Relaxed structures from a DFT study of H2 adsorbed on a free monolayer of MoS2, with one top S in 16 missing

They can include metastable forms and reference structures, such as a clean host or a free molecule. Learned potentials proposed many of the starting structures, and made any amorphous part.

A slab (H2Mo16S31), relaxed in r2SCAN+rVV10 with the first atom held:
49
Lattice="12.6927 0 0 -6.3464 10.9922 0 0 0 20" pbc="T T F"
S 1.587 0.916 5.052
S 6.331 9.178 5.002
S 4.747 0.936 5.101
S 7.913 0.936 5.101
S 11.075 0.916 5.052
S -0.016 3.679 5.076
S 3.168 3.676 5.091
S 6.331 3.678 5.101
S 9.494 3.676 5.09
S -1.604 6.431 5.076
S 1.573 6.431 5.076
S 4.768 6.425 5.052
S 7.894 6.425 5.052
S -3.196 9.201 5.052
S -0.016 9.19 5.09
S 3.165 9.201 5.052
Mo -0.016 1.818 6.606
Mo 3.152 1.839 6.645
Mo 9.509 1.839 6.644
Mo -1.607 4.595 6.632
Mo 1.575 4.595 6.632
Mo 4.751 4.608 6.644
Mo 7.911 4.608 6.644
Mo -3.216 7.362 6.607
Mo -0.016 7.351 6.632
Mo 3.185 7.361 6.607
Mo 6.331 7.402 6.57
Mo -4.823 10.066 6.569
Mo -1.614 10.095 6.644
Mo 1.583 10.095 6.644
Mo 4.792 10.066 6.569
Mo 6.331 1.85 6.66
S 1.524 0.862 8.162
S 4.734 0.927 8.209
S 7.928 0.928 8.208
S 11.137 0.863 8.162
S -0.016 3.659 8.172
S 3.154 3.685 8.196
S 6.331 3.694 8.209
S 9.508 3.684 8.197
S -1.621 6.441 8.172
S 1.59 6.441 8.172
S 4.783 6.506 8.162
S 7.879 6.506 8.162
S -3.274 9.174 8.162
S -0.016 9.173 8.197
S 3.242 9.174 8.162
H 3.03 2.147 10.989
H 3.019 1.681 11.567

A slab (H2Mo16S31), relaxed in r2SCAN+rVV10 with the first atom held:
49
Lattice="12.6927 0 0 -6.3464 10.9922 0 0 0 20" pbc="T T F"
S 1.587 0.916 5.052
S 6.331 9.178 5.002
S 4.748 0.936 5.101
S 7.914 0.936 5.101
S 11.075 0.916 5.052
S -0.015 3.679 5.076
S 3.168 3.676 5.09
S 6.331 3.677 5.101
S 9.494 3.676 5.09
S -1.604 6.431 5.076
S 1.574 6.431 5.076
S 4.767 6.425 5.052
S 7.894 6.425 5.052
S -3.196 9.2 5.052
S -0.015 9.19 5.09
S 3.165 9.2 5.053
Mo -0.015 1.818 6.607
Mo 3.152 1.839 6.644
Mo 9.509 1.839 6.644
Mo -1.607 4.595 6.632
Mo 1.576 4.595 6.632
Mo 4.751 4.608 6.644
Mo 7.911 4.608 6.644
Mo -3.216 7.361 6.607
Mo -0.015 7.351 6.632
Mo 3.185 7.361 6.608
Mo 6.331 7.401 6.57
Mo -4.823 10.066 6.57
Mo -1.614 10.095 6.644
Mo 1.583 10.095 6.644
Mo 4.793 10.066 6.57
Mo 6.331 1.85 6.66
S 1.525 0.863 8.162
S 4.734 0.927 8.209
S 7.928 0.927 8.209
S 11.137 0.863 8.162
S -0.015 3.66 8.172
S 3.154 3.684 8.197
S 6.331 3.694 8.209
S 9.508 3.684 8.197
S -1.621 6.441 8.172
S 1.589 6.44 8.172
S 4.784 6.505 8.162
S 7.879 6.505 8.162
S -3.274 9.173 8.162
S -0.015 9.173 8.197
S 3.242 9.174 8.162
H 3.044 7.636 11.068
H 3.328 7.135 11.537

A slab (H2Mo16S31), relaxed in r2SCAN+rVV10 with the first atom held:
49
Lattice="12.6927 0 0 -6.3464 10.9922 0 0 0 20" pbc="T T F"
S 1.587 0.916 5.052
S -3.125 9.138 5.013
S 3.112 9.137 5.012
S 4.761 0.93 5.074
S 7.919 0.93 5.074
S 11.092 0.918 5.052
S -0.006 3.629 5.092
S 3.184 3.668 5.095
S 6.34 3.686 5.106
S 9.496 3.668 5.095
S -1.587 6.378 5.063
S 1.575 6.379 5.064
S 4.794 6.427 5.105
S 7.886 6.427 5.104
S -0.007 9.146 5.052
S 6.34 9.155 5.056
Mo -0.006 1.78 6.633
Mo 3.167 1.818 6.63
Mo 6.34 1.838 6.641
Mo 9.513 1.819 6.631
Mo -1.593 4.561 6.639
Mo 1.581 4.561 6.639
Mo -3.16 7.332 6.608
Mo -0.006 7.312 6.615
Mo 3.148 7.333 6.609
Mo -4.68 10.006 6.556
Mo 4.666 10.008 6.555
Mo -1.58 10.066 6.609
Mo 1.567 10.066 6.609
Mo 4.758 4.597 6.663
Mo 7.922 4.597 6.663
Mo 6.342 7.419 6.671
H 5.507 8.983 7.706
H 7.175 8.971 7.702
S 1.577 0.816 8.153
S 11.102 0.817 8.154
S 4.753 0.903 8.181
S 7.926 0.903 8.182
S -0.006 3.622 8.187
S 3.162 3.65 8.2
S 9.518 3.65 8.2
S 6.34 3.668 8.215
S -1.589 6.404 8.176
S 1.577 6.404 8.177
S 4.753 6.47 8.195
S 7.93 6.469 8.195
S -3.149 9.143 8.168
S -0.006 9.147 8.168
S 3.137 9.144 8.168

A slab (H2Mo16S31), relaxed in r2SCAN+rVV10 with the first atom held:
49
Lattice="12.6927 0 0 -6.3464 10.9922 0 0 0 20" pbc="T T F"
S 1.587 0.916 5.052
S 7.911 0.958 5.021
S 11.092 1.016 4.96
S 0.02 3.729 5.01
S 3.172 3.69 5.041
S 6.331 3.694 5.02
S 9.526 3.714 4.998
S 4.755 6.448 4.998
S 7.974 6.419 4.958
S -1.561 6.467 5.01
S 1.61 6.473 5.039
S -0.019 9.216 5.041
S 3.162 9.21 5
S 6.344 9.206 5.004
S 4.734 0.948 5.052
S -3.214 9.231 5.052
Mo 6.443 7.33 6.501
Mo 4.771 10.229 6.504
Mo -0.02 1.889 6.555
Mo 3.155 1.863 6.609
Mo 6.335 1.872 6.587
Mo 9.515 1.891 6.556
Mo -1.579 4.631 6.561
Mo 1.597 4.633 6.585
Mo 4.764 4.63 6.576
Mo 7.942 4.617 6.554
Mo -3.174 7.352 6.555
Mo 0.01 7.381 6.585
Mo 3.212 7.397 6.58
Mo -4.846 10.076 6.618
Mo -1.61 10.115 6.609
Mo 1.592 10.126 6.577
H 6.906 8.566 7.654
H 6.087 10.022 7.652
S 1.53 0.934 8.142
S 7.938 0.966 8.128
S 11.099 0.994 8.116
S -0.001 3.715 8.123
S 3.177 3.719 8.146
S 6.351 3.714 8.127
S 9.524 3.714 8.114
S 7.956 6.437 8.114
S -1.584 6.456 8.123
S 1.616 6.476 8.134
S 4.838 6.506 8.1
S -3.229 9.173 8.141
S 0.008 9.206 8.146
S 3.254 9.25 8.101
S 4.75 0.957 8.16

A slab (H2Mo16S31), relaxed in r2SCAN+rVV10 with the first atom held:
49
Lattice="12.6927 0 0 -6.3464 10.9922 0 0 0 20" pbc="T T F"
S 1.587 0.916 5.052
S 6.331 9.179 5.002
S 4.748 0.936 5.101
S 7.913 0.936 5.101
S 11.075 0.916 5.052
S -0.015 3.68 5.076
S 3.168 3.676 5.09
S 6.331 3.677 5.101
S 9.494 3.676 5.09
S -1.604 6.432 5.076
S 1.573 6.432 5.076
S 4.768 6.426 5.052
S 7.894 6.426 5.052
S -3.196 9.201 5.052
S -0.015 9.19 5.091
S 3.165 9.201 5.052
Mo -0.015 1.819 6.607
Mo 3.153 1.839 6.644
Mo 9.509 1.839 6.645
Mo -1.607 4.596 6.633
Mo 1.576 4.595 6.633
Mo 4.751 4.608 6.644
Mo 7.911 4.608 6.644
Mo -3.216 7.362 6.607
Mo -0.015 7.352 6.633
Mo 3.185 7.362 6.607
Mo 6.331 7.402 6.57
Mo -4.823 10.067 6.57
Mo -1.614 10.095 6.645
Mo 1.583 10.095 6.645
Mo 4.792 10.066 6.57
Mo 6.331 1.85 6.661
S 1.525 0.863 8.162
S 4.733 0.928 8.209
S 7.929 0.927 8.209
S 11.137 0.863 8.162
S -0.015 3.66 8.172
S 3.154 3.684 8.197
S 6.331 3.696 8.207
S 9.508 3.685 8.197
S -1.621 6.441 8.172
S 1.59 6.441 8.172
S 4.783 6.506 8.162
S 7.879 6.506 8.162
S -3.273 9.174 8.162
S -0.016 9.174 8.197
S 3.243 9.174 8.162
H 6.413 2.42 11.204
H 6.285 1.731 11.451

A slab (H2Mo16S31), relaxed in r2SCAN+rVV10 with the first atom held:
49
Lattice="12.6927 0 0 -6.3464 10.9922 0 0 0 20" pbc="T T F"
S 1.587 0.916 5.052
S 6.331 9.178 5.003
S 4.748 0.936 5.101
S 7.914 0.936 5.101
S 11.075 0.916 5.053
S -0.016 3.679 5.076
S 3.168 3.676 5.091
S 6.331 3.678 5.101
S 9.494 3.676 5.091
S -1.605 6.431 5.077
S 1.573 6.431 5.076
S 4.768 6.425 5.053
S 7.894 6.425 5.053
S -3.197 9.201 5.053
S -0.016 9.19 5.091
S 3.165 9.201 5.052
Mo -0.016 1.819 6.607
Mo 3.152 1.839 6.645
Mo 9.509 1.839 6.645
Mo -1.607 4.595 6.633
Mo 1.576 4.595 6.633
Mo 4.751 4.608 6.645
Mo 7.91 4.608 6.645
Mo -3.216 7.362 6.608
Mo -0.016 7.351 6.633
Mo 3.185 7.362 6.607
Mo 6.331 7.401 6.57
Mo -4.824 10.067 6.57
Mo -1.614 10.095 6.645
Mo 1.583 10.095 6.644
Mo 4.792 10.066 6.571
Mo 6.331 1.85 6.661
S 1.525 0.863 8.163
S 4.733 0.928 8.21
S 7.928 0.927 8.209
S 11.136 0.863 8.163
S -0.016 3.66 8.172
S 3.154 3.684 8.197
S 6.33 3.695 8.209
S 9.508 3.684 8.198
S -1.621 6.441 8.173
S 1.59 6.441 8.172
S 4.782 6.505 8.163
S 7.878 6.506 8.163
S -3.274 9.174 8.163
S -0.016 9.174 8.197
S 3.242 9.174 8.163
H 8.083 2.94 11.181
H 7.76 2.504 11.688

A slab (H2Mo16S31), relaxed in r2SCAN+rVV10 with the first atom held:
49
Lattice="12.6927 0 0 -6.3464 10.9922 0 0 0 20" pbc="T T F"
S 1.587 0.916 5.052
S 6.33 9.178 5.002
S 4.747 0.936 5.101
S 7.913 0.936 5.101
S 11.074 0.916 5.052
S -0.016 3.679 5.075
S 3.168 3.676 5.091
S 6.33 3.677 5.101
S 9.493 3.676 5.09
S -1.605 6.431 5.075
S 1.572 6.431 5.076
S 4.767 6.425 5.052
S 7.893 6.425 5.052
S -3.197 9.201 5.052
S -0.016 9.19 5.091
S 3.164 9.201 5.053
Mo -0.016 1.819 6.606
Mo 3.152 1.839 6.645
Mo 9.509 1.839 6.644
Mo -1.607 4.595 6.632
Mo 1.575 4.595 6.633
Mo 4.751 4.608 6.645
Mo 7.91 4.608 6.644
Mo -3.216 7.361 6.606
Mo -0.016 7.351 6.633
Mo 3.184 7.362 6.607
Mo 6.33 7.402 6.57
Mo -4.824 10.066 6.57
Mo -1.615 10.095 6.646
Mo 1.582 10.095 6.645
Mo 4.792 10.066 6.57
Mo 6.33 1.85 6.66
S 1.524 0.863 8.162
S 4.734 0.928 8.209
S 7.928 0.928 8.209
S 11.137 0.862 8.162
S -0.016 3.659 8.172
S 3.153 3.684 8.197
S 6.331 3.694 8.209
S 9.508 3.684 8.196
S -1.622 6.441 8.172
S 1.589 6.441 8.172
S 4.782 6.506 8.163
S 7.878 6.506 8.162
S -3.275 9.172 8.161
S -0.017 9.174 8.198
S 3.242 9.174 8.163
H -3.187 10.425 11.247
H 3.266 0.157 11.373

A slab (H2Mo16S31), relaxed in r2SCAN+rVV10 with the first atom held:
49
Lattice="12.6927 0 0 -6.3464 10.9922 0 0 0 20" pbc="T T F"
S 1.587 0.916 5.052
S 6.331 9.178 5.003
S 4.748 0.936 5.101
S 7.914 0.936 5.101
S 11.074 0.916 5.052
S -0.016 3.681 5.076
S 3.168 3.677 5.091
S 6.331 3.679 5.101
S 9.494 3.677 5.091
S -1.604 6.432 5.077
S 1.573 6.432 5.077
S 4.768 6.426 5.053
S 7.894 6.426 5.053
S -3.196 9.201 5.053
S -0.015 9.19 5.091
S 3.165 9.201 5.053
Mo -0.016 1.819 6.606
Mo 3.153 1.839 6.645
Mo 9.509 1.84 6.644
Mo -1.607 4.596 6.633
Mo 1.576 4.596 6.633
Mo 4.751 4.608 6.645
Mo 7.911 4.609 6.645
Mo -3.216 7.362 6.607
Mo -0.016 7.352 6.633
Mo 3.185 7.362 6.608
Mo 6.331 7.402 6.57
Mo -4.823 10.066 6.57
Mo -1.614 10.096 6.645
Mo 1.583 10.095 6.645
Mo 4.792 10.067 6.57
Mo 6.331 1.851 6.66
S 1.523 0.863 8.161
S 4.734 0.928 8.208
S 7.928 0.928 8.209
S 11.137 0.863 8.162
S -0.016 3.66 8.172
S 3.154 3.684 8.198
S 6.331 3.695 8.209
S 9.508 3.685 8.197
S -1.621 6.442 8.173
S 1.59 6.441 8.173
S 4.783 6.506 8.163
S 7.879 6.506 8.163
S -3.274 9.174 8.163
S -0.016 9.174 8.198
S 3.243 9.175 8.163
H 2.783 0.557 11.195
H 3.221 0.026 11.474

A slab (H2Mo16S31), relaxed in r2SCAN+rVV10 with the first atom held:
49
Lattice="12.6927 0 0 -6.3464 10.9922 0 0 0 20" pbc="T T F"
S 1.587 0.916 5.052
S 6.331 9.178 5.002
S 4.747 0.936 5.101
S 7.913 0.936 5.101
S 11.075 0.916 5.052
S -0.016 3.679 5.076
S 3.168 3.675 5.091
S 6.331 3.678 5.101
S 9.494 3.676 5.09
S -1.605 6.431 5.076
S 1.573 6.431 5.076
S 4.767 6.425 5.052
S 7.894 6.425 5.052
S -3.197 9.2 5.052
S -0.016 9.189 5.09
S 3.165 9.2 5.052
Mo -0.016 1.818 6.606
Mo 3.152 1.838 6.645
Mo 9.509 1.839 6.644
Mo -1.607 4.595 6.633
Mo 1.575 4.595 6.632
Mo 4.751 4.608 6.644
Mo 7.911 4.608 6.644
Mo -3.216 7.361 6.607
Mo -0.016 7.351 6.632
Mo 3.185 7.361 6.607
Mo 6.331 7.401 6.57
Mo -4.823 10.066 6.57
Mo -1.614 10.095 6.644
Mo 1.583 10.095 6.644
Mo 4.792 10.066 6.569
Mo 6.331 1.85 6.66
S 1.524 0.862 8.162
S 4.734 0.927 8.209
S 7.928 0.927 8.208
S 11.137 0.862 8.162
S -0.016 3.659 8.172
S 3.153 3.685 8.197
S 6.331 3.694 8.209
S 9.508 3.684 8.197
S -1.621 6.441 8.172
S 1.59 6.441 8.172
S 4.783 6.506 8.162
S 7.879 6.505 8.162
S -3.274 9.174 8.162
S -0.016 9.173 8.197
S 3.242 9.173 8.162
H 3.037 2.125 10.998
H 3.083 1.633 11.553
